Relaxed structures: NiAg2CuO4

Biaxial strain was applied to NiAg2CuO4 in the (001) plane. Positive strain is tensile. Indices refer to the conventional cell of the ordered crystal (P2/m). On the hexagonal axes of the simpler crystal in which Ni and Cu aren't told apart, (001) is of the type {0001}. The atoms and the rest of the lattice relaxed, so that the only stress is the imposed one.

NiAg2CuO4 (P2/m), -1% biaxial strain in the (001) plane, spin-polarized, relaxed in r2SCAN (VASP):
{"group": "P2/m", "cell": {"a": 5.01, "b": 2.932, "c": 6.437, "beta": 106.65}, "sites": [["Ag", "1a", 0, 0, 0], ["Ag", "1e", 0.5, 0.5, 0], ["Cu", "1f", 0, 0.5, 0.5], ["Ni", "1g", 0.5, 0, 0.5], ["O", "2m", 0.1226, 0, 0.3386], ["O", "2n", 0.4004, 0.5, 0.6645]]}

NiAg2CuO4 (P2/m), -1% biaxial strain in the (001) plane, spin-polarized, relaxed in PBEsol (VASP) (doubtful):
{"group": "P2/m", "cell": {"a": 5.15, "b": 2.862, "c": 6.313, "beta": 105.42}, "sites": [["Ag", "1a", 0, 0, 0], ["Ag", "1e", 0.5, 0.5, 0], ["Cu", "1f", 0, 0.5, 0.5], ["Ni", "1g", 0.5, 0, 0.5], ["O", "2m", 0.131, 0, 0.3412], ["O", "2n", 0.4109, 0.5, 0.6643]]}

NiAg2CuO4 (P2/m), -0.5% biaxial strain in the (001) plane, spin-polarized, relaxed in r2SCAN (VASP):
{"group": "P2/m", "cell": {"a": 5.035, "b": 2.947, "c": 6.422, "beta": 106.69}, "sites": [["Ag", "1a", 0, 0, 0], ["Ag", "1e", 0.5, 0.5, 0], ["Cu", "1f", 0, 0.5, 0.5], ["Ni", "1g", 0.5, 0, 0.5], ["O", "2m", 0.1233, 0, 0.3393], ["O", "2n", 0.4001, 0.5, 0.664]]}

NiAg2CuO4 (P2/m), -0.5% biaxial strain in the (001) plane, spin-polarized, relaxed in PBEsol (VASP) (doubtful):
{"group": "P2/m", "cell": {"a": 5.176, "b": 2.876, "c": 6.296, "beta": 105.47}, "sites": [["Ag", "1a", 0, 0, 0], ["Ag", "1e", 0.5, 0.5, 0], ["Cu", "1f", 0, 0.5, 0.5], ["Ni", "1g", 0.5, 0, 0.5], ["O", "2m", 0.1314, 0, 0.3423], ["O", "2n", 0.4117, 0.5, 0.664]]}

NiAg2CuO4 (P2/m), +0.5% biaxial strain in the (001) plane, spin-polarized, relaxed in r2SCAN (VASP):
{"group": "P2/m", "cell": {"a": 5.085, "b": 2.977, "c": 6.395, "beta": 106.8}, "sites": [["Ag", "1a", 0, 0, 0], ["Ag", "1e", 0.5, 0.5, 0], ["Cu", "1f", 0, 0.5, 0.5], ["Ni", "1g", 0.5, 0, 0.5], ["O", "2m", 0.1246, 0, 0.3406], ["O", "2n", 0.3994, 0.5, 0.6631]]}

NiAg2CuO4 (P2/m), +0.5% biaxial strain in the (001) plane, spin-polarized, relaxed in PBEsol (VASP) (doubtful):
{"group": "P2/m", "cell": {"a": 5.228, "b": 2.905, "c": 6.263, "beta": 105.61}, "sites": [["Ag", "1a", 0, 0, 0], ["Ag", "1e", 0.5, 0.5, 0], ["Cu", "1f", 0, 0.5, 0.5], ["Ni", "1g", 0.5, 0, 0.5], ["O", "2m", 0.1322, 0, 0.3446], ["O", "2n", 0.4133, 0.5, 0.6634]]}

NiAg2CuO4 (P2/m), +1% biaxial strain in the (001) plane, spin-polarized, relaxed in r2SCAN (VASP):
{"group": "P2/m", "cell": {"a": 5.11, "b": 2.991, "c": 6.382, "beta": 106.86}, "sites": [["Ag", "1a", 0, 0, 0], ["Ag", "1e", 0.5, 0.5, 0], ["Cu", "1f", 0, 0.5, 0.5], ["Ni", "1g", 0.5, 0, 0.5], ["O", "2m", 0.1252, 0, 0.3412], ["O", "2n", 0.3992, 0.5, 0.6626]]}

NiAg2CuO4 (P2/m), +1% biaxial strain in the (001) plane, spin-polarized, relaxed in PBEsol (VASP) (doubtful):
{"group": "P2/m", "cell": {"a": 5.254, "b": 2.92, "c": 6.248, "beta": 105.71}, "sites": [["Ag", "1a", 0, 0, 0], ["Ag", "1e", 0.5, 0.5, 0], ["Cu", "1f", 0, 0.5, 0.5], ["Ni", "1g", 0.5, 0, 0.5], ["O", "2m", 0.1324, 0, 0.3458], ["O", "2n", 0.4143, 0.5, 0.6631]]}

NiAg2CuO4 (P2/m), +1% biaxial strain in the (001) plane, other dimensions held, spin-polarized, relaxed in r2SCAN (VASP):
{"group": "P2/m", "cell": {"a": 5.111, "b": 2.991, "c": 6.413, "beta": 106.85}, "sites": [["Ag", "1a", 0, 0, 0], ["Ag", "1e", 0.5, 0.5, 0], ["Cu", "1f", 0, 0.5, 0.5], ["Ni", "1g", 0.5, 0, 0.5], ["O", "2m", 0.1251, 0, 0.3412], ["O", "2n", 0.3992, 0.5, 0.6627]]}

NiAg2CuO4 (P2/m), +1% biaxial strain in the (001) plane, other dimensions held, spin-polarized, relaxed in PBEsol (VASP) (doubtful):
{"group": "P2/m", "cell": {"a": 5.254, "b": 2.92, "c": 6.283, "beta": 105.68}, "sites": [["Ag", "1a", 0, 0, 0], ["Ag", "1e", 0.5, 0.5, 0], ["Cu", "1f", 0, 0.5, 0.5], ["Ni", "1g", 0.5, 0, 0.5], ["O", "2m", 0.1322, 0, 0.3457], ["O", "2n", 0.4148, 0.5, 0.6634]]}
